Relaxed structures: Immm Na2PtO2(010) on P42/mnm MgSb2O6(100)

3 cells of Na2PtO2(010) on 2 of MgSb2O6(100), with [001] along [001]; the film is strained by −1.0% and −1.1% in the plane and +0.8% along its normal. The learned potential PET-MAD placed the film on the substrate, for up to three pairs of terminations. DFT then relaxed up to 6 Å on each side of the interface, with the rest of the substrate held and the rest of the film rigid, and the same atoms of each slab alone.

The interface (16 Mg, 48 Na, 144 O, 24 Pt and 32 Sb atoms), relaxed in r2SCAN+rVV10:
264
Lattice="0 9.2538 0 -9.3006 0 0 0 0 50.4" pbc="T T F"
O -6.383 2.961 6.865
O -1.733 2.961 6.865
O -6.38 6.292 6.865
O -1.729 6.292 6.865
O -6.156 0 6.995
O -1.505 0 6.995
Mg -6.933 4.627 7.839
Mg -2.282 4.627 7.839
Sb -6.891 1.557 7.973
Sb -2.241 1.557 7.973
Sb -6.89 7.695 7.973
Sb -2.24 7.695 7.973
O -7.99 0 8.699
O -3.34 0 8.699
O -8.031 3.017 8.81
O -3.381 3.017 8.81
O -8.033 6.237 8.809
O -3.382 6.237 8.809
O -5.622 1.556 9.449
O -0.971 1.556 9.449
O -5.605 4.627 9.415
O -0.955 4.627 9.415
O -5.623 7.698 9.451
O -0.973 7.698 9.451
Mg -9.277 0 10.328
Mg -4.627 0 10.328
Sb -4.665 3.082 10.3
Sb -0.014 3.082 10.3
Sb -4.665 6.173 10.3
Sb -0.015 6.173 10.3
O -8.358 1.589 11.211
O -3.708 1.589 11.211
O -8.414 4.628 11.178
O -3.764 4.628 11.178
O -8.358 7.665 11.211
O -3.708 7.665 11.211
O -6.045 3.043 11.728
O -1.395 3.043 11.728
O -6.044 6.211 11.729
O -1.394 6.211 11.729
O -6.079 0.001 11.766
O -1.429 0.001 11.766
Sb -6.975 1.55 12.644
Sb -2.325 1.55 12.644
Mg -6.975 4.627 12.644
Mg -2.325 4.627 12.644
Sb -6.975 7.703 12.644
Sb -2.325 7.703 12.644
O -7.864 0 13.532
O -3.213 0 13.532
O -7.896 3.041 13.565
O -3.246 3.041 13.565
O -7.896 6.212 13.565
O -3.246 6.212 13.565
O -5.571 1.585 14.048
O -0.921 1.585 14.048
O -5.571 7.668 14.048
O -0.921 7.668 14.048
O -5.539 4.627 14.081
O -0.888 4.627 14.081
Mg -4.65 0 14.969
Mg 0 0 14.969
Sb -4.65 3.076 14.969
Sb 0 3.076 14.969
Sb -4.65 6.177 14.969
Sb 0 6.177 14.969
O -8.38 1.585 15.89
O -3.729 1.585 15.89
O -8.412 4.627 15.857
O -3.762 4.627 15.857
O -8.38 7.668 15.89
O -3.729 7.668 15.89
O -6.087 0 16.406
O -1.437 0 16.406
O -6.055 3.041 16.373
O -1.404 3.041 16.373
O -6.055 6.212 16.373
O -1.404 6.212 16.373
Sb -6.975 1.55 17.294
Sb -2.325 1.55 17.294
Mg -6.975 4.627 17.294
Mg -2.325 4.627 17.294
Sb -6.975 7.703 17.294
Sb -2.325 7.703 17.294
O -7.864 0 18.183
O -3.213 0 18.183
O -7.896 3.041 18.215
O -3.246 3.041 18.215
O -7.896 6.212 18.215
O -3.246 6.212 18.215
O -5.571 1.585 18.698
O -0.921 1.585 18.698
O -5.539 4.627 18.731
O -0.888 4.627 18.731
O -5.571 7.668 18.698
O -0.921 7.668 18.698
Mg -4.65 0 19.619
Mg 0 0 19.619
Sb -4.65 3.076 19.619
Sb 0 3.076 19.619
Sb -4.65 6.177 19.619
Sb 0 6.177 19.619
O -8.366 1.585 20.517
O -3.715 1.588 20.537
O -8.408 4.627 20.504
O -3.755 4.627 20.512
O -8.366 7.669 20.517
O -3.715 7.666 20.537
O -6.072 0 21.072
O -1.421 0 21.095
O -6.031 3.048 21.056
O -1.374 3.044 21.071
O -6.031 6.206 21.056
O -1.374 6.21 21.071
Sb -6.984 1.549 21.931
Sb -6.984 7.704 21.931
Sb -2.33 1.548 21.956
Mg -6.992 4.627 21.977
Mg -2.319 4.627 21.994
Sb -2.329 7.706 21.955
O -7.916 0 22.786
O -3.263 0 22.836
O -7.969 3.016 22.826
O -7.969 6.238 22.826
O -3.302 3.019 22.861
O -3.302 6.235 22.861
O -5.703 1.584 23.436
O -5.703 7.67 23.436
O -1.071 1.589 23.482
O -1.071 7.665 23.482
O -5.679 4.627 23.567
O -1.023 4.626 23.624
Mg -9.247 0 24.243
Mg -4.659 0 24.269
Sb -9.22 3.055 24.331
Sb -4.606 3.059 24.306
Sb -9.22 6.198 24.332
Sb -4.606 6.194 24.306
O -8.273 4.627 25.098
O -3.719 4.627 25.148
O -8.629 1.555 25.359
O -8.629 7.699 25.359
O -4.158 1.577 25.478
O -4.159 7.676 25.479
Na -2.537 1.776 27.221
Na -2.537 7.474 27.222
O -0.882 3.353 27.368
O -0.882 5.897 27.366
Na -5.489 1.75 27.468
Na -5.489 7.5 27.468
Na -8.601 1.715 27.551
Pt -8.63 4.625 27.65
Pt -2.421 4.625 27.637
Na -8.601 7.535 27.551
O -7.073 3.356 27.738
O -7.073 5.894 27.737
O -3.971 3.381 27.821
Pt -5.525 4.625 27.76
O -3.971 5.869 27.82
O -2.43 1.318 29.673
O -2.43 7.93 29.674
Pt -3.981 9.251 29.737
Pt -0.889 9.251 29.748
O -8.639 1.323 29.824
O -5.536 1.317 29.801
Na -0.897 3.036 29.755
Na -0.897 6.212 29.755
O -8.64 7.925 29.826
O -5.536 7.931 29.802
Pt -7.086 9.251 29.801
Na -7.092 3.017 29.925
Na -7.092 6.231 29.925
Na -3.971 2.988 29.952
Na -3.971 6.26 29.952
Na -8.646 1.604 32.107
Na -5.538 1.591 32.115
Na -2.419 1.591 32.068
O -0.888 3.296 32.098
O -0.888 5.95 32.098
Na -8.646 7.642 32.108
Na -5.538 7.655 32.115
Na -2.419 7.655 32.069
O -7.084 3.297 32.174
O -3.983 3.293 32.18
Pt -8.639 4.623 32.154
Pt -5.534 4.623 32.191
Pt -2.432 4.623 32.156
O -7.084 5.948 32.174
O -3.983 5.953 32.18
O -8.635 1.327 34.407
O -5.535 1.327 34.407
O -2.434 1.327 34.407
Na -7.085 3.006 34.407
Na -3.985 3.006 34.407
Na -0.884 3.006 34.407
Na -7.085 6.239 34.407
Na -3.985 6.239 34.407
Na -0.884 6.239 34.407
O -8.635 7.918 34.407
O -5.535 7.918 34.407
O -2.435 7.918 34.407
Pt -7.085 9.25 34.407
Pt -3.985 9.25 34.407
Pt -0.884 9.25 34.407
Na -8.635 1.613 36.693
Na -5.535 1.613 36.693
Na -2.434 1.613 36.693
O -7.085 3.291 36.693
O -3.985 3.291 36.693
O -0.884 3.291 36.693
Pt -8.635 4.623 36.693
Pt -5.535 4.623 36.693
Pt -2.434 4.623 36.693
O -7.085 5.954 36.693
O -3.985 5.954 36.693
O -0.884 5.954 36.693
Na -8.635 7.633 36.693
Na -5.535 7.633 36.693
Na -2.434 7.633 36.693
O -8.635 1.327 38.98
O -5.535 1.327 38.98
O -2.434 1.327 38.98
Na -7.085 3.006 38.98
Na -3.985 3.006 38.98
Na -0.884 3.006 38.98
Na -7.085 6.239 38.98
Na -3.985 6.239 38.98
Na -0.884 6.239 38.98
O -8.635 7.918 38.98
O -5.535 7.918 38.98
O -2.435 7.918 38.98
Pt -7.085 9.25 38.98
Pt -3.985 9.25 38.98
Pt -0.884 9.25 38.98
Na -8.635 1.581 41.247
Na -5.534 1.581 41.247
Na -2.434 1.581 41.247
Na -8.639 7.666 41.247
Na -5.538 7.666 41.247
Na -2.438 7.666 41.247
O -7.086 3.298 41.271
O -3.986 3.298 41.271
O -0.886 3.298 41.271
Pt -8.637 4.621 41.312
Pt -5.537 4.621 41.312
Pt -2.437 4.621 41.312
O -7.088 5.946 41.271
O -3.988 5.946 41.271
O -0.888 5.946 41.271
O -8.636 1.304 43.538
O -5.536 1.304 43.538
O -2.436 1.304 43.538
Na -7.083 2.862 43.506
Na -3.983 2.862 43.506
Na -0.882 2.862 43.506
Na -7.085 6.385 43.511
Na -3.985 6.385 43.511
Na -0.885 6.385 43.511
O -8.635 7.944 43.532
O -5.535 7.944 43.532
O -2.434 7.944 43.532
Pt -7.087 9.25 43.493
Pt -3.986 9.25 43.493
Pt -0.886 9.25 43.493

The strained slab of Immm Na2PtO2(010) alone (48 Na, 48 O and 24 Pt atoms), relaxed in r2SCAN+rVV10:
120
Lattice="0 9.2538 0 -9.3006 0 0 0 0 30.24" pbc="T T F"
O -7.079 3.296 7.147
O -3.979 3.296 7.147
O -0.878 3.296 7.147
O -7.079 5.944 7.146
O -3.978 5.944 7.146
O -0.878 5.944 7.146
Na -8.629 1.774 7.16
Na -5.529 1.774 7.16
Na -2.428 1.774 7.16
Pt -8.629 4.62 7.174
Pt -5.529 4.62 7.174
Pt -2.428 4.62 7.174
Na -8.629 7.466 7.16
Na -5.529 7.466 7.16
Na -2.428 7.466 7.16
Pt -7.079 9.247 9.34
Pt -3.979 9.247 9.34
Pt -0.878 9.247 9.34
O -8.629 1.315 9.383
O -5.529 1.315 9.383
O -2.429 1.315 9.383
Na -7.079 3.069 9.41
Na -3.979 3.069 9.41
Na -0.878 3.069 9.41
Na -7.079 6.171 9.409
Na -3.979 6.171 9.409
Na -0.879 6.171 9.409
O -8.629 7.925 9.383
O -5.529 7.925 9.383
O -2.429 7.925 9.383
Na -8.627 1.61 11.68
Na -5.527 1.61 11.68
Na -2.427 1.61 11.68
O -7.077 3.294 11.7
O -3.977 3.294 11.7
O -0.877 3.294 11.7
Pt -8.627 4.62 11.713
Pt -5.527 4.621 11.713
Pt -2.427 4.621 11.713
O -7.077 5.947 11.7
O -3.977 5.947 11.7
O -0.877 5.947 11.7
Na -8.627 7.631 11.68
Na -5.527 7.631 11.68
Na -2.427 7.631 11.68
O -8.625 1.326 13.969
O -5.525 1.326 13.969
O -2.425 1.326 13.969
Na -7.075 3.005 13.969
Na -3.975 3.005 13.969
Na -0.875 3.005 13.969
Na -7.075 6.237 13.969
Na -3.975 6.237 13.969
Na -0.875 6.237 13.969
O -8.625 7.916 13.969
O -5.525 7.916 13.969
O -2.425 7.916 13.969
Pt -7.075 9.248 13.969
Pt -3.975 9.248 13.969
Pt -0.875 9.248 13.969
Na -8.625 1.611 16.256
Na -5.525 1.611 16.256
Na -2.425 1.611 16.256
O -7.075 3.289 16.256
O -3.975 3.289 16.256
O -0.875 3.289 16.256
Pt -8.625 4.621 16.256
Pt -5.525 4.621 16.256
Pt -2.425 4.621 16.256
O -7.075 5.952 16.256
O -3.975 5.952 16.256
O -0.875 5.952 16.256
Na -8.625 7.632 16.256
Na -5.525 7.632 16.256
Na -2.425 7.632 16.256
O -8.625 1.326 18.543
O -5.525 1.326 18.543
O -2.425 1.326 18.543
Na -7.075 3.005 18.543
Na -3.975 3.005 18.543
Na -0.875 3.005 18.543
Na -7.075 6.237 18.542
Na -3.975 6.237 18.542
Na -0.875 6.237 18.542
O -8.625 7.916 18.543
O -5.525 7.916 18.543
O -2.425 7.916 18.543
Pt -7.075 9.248 18.542
Pt -3.975 9.248 18.542
Pt -0.875 9.248 18.542
Na -8.625 1.579 20.81
Na -5.525 1.579 20.81
Na -2.425 1.579 20.81
O -7.077 3.296 20.834
O -3.977 3.296 20.834
O -0.876 3.296 20.834
O -7.078 5.944 20.834
O -3.978 5.944 20.834
O -0.878 5.944 20.834
Na -8.629 7.664 20.81
Na -5.529 7.664 20.81
Na -2.428 7.664 20.81
Pt -8.628 4.619 20.875
Pt -5.527 4.619 20.875
Pt -2.427 4.619 20.875
O -8.626 1.302 23.1
O -5.526 1.302 23.1
O -2.426 1.302 23.1
Na -7.073 2.861 23.069
Na -3.973 2.861 23.069
Na -0.873 2.861 23.069
Na -7.075 6.383 23.074
Na -3.975 6.383 23.074
Na -0.875 6.383 23.074
O -8.625 7.942 23.094
O -5.525 7.942 23.094
O -2.425 7.942 23.094
Pt -7.077 9.248 23.056
Pt -3.977 9.248 23.056
Pt -0.877 9.248 23.056
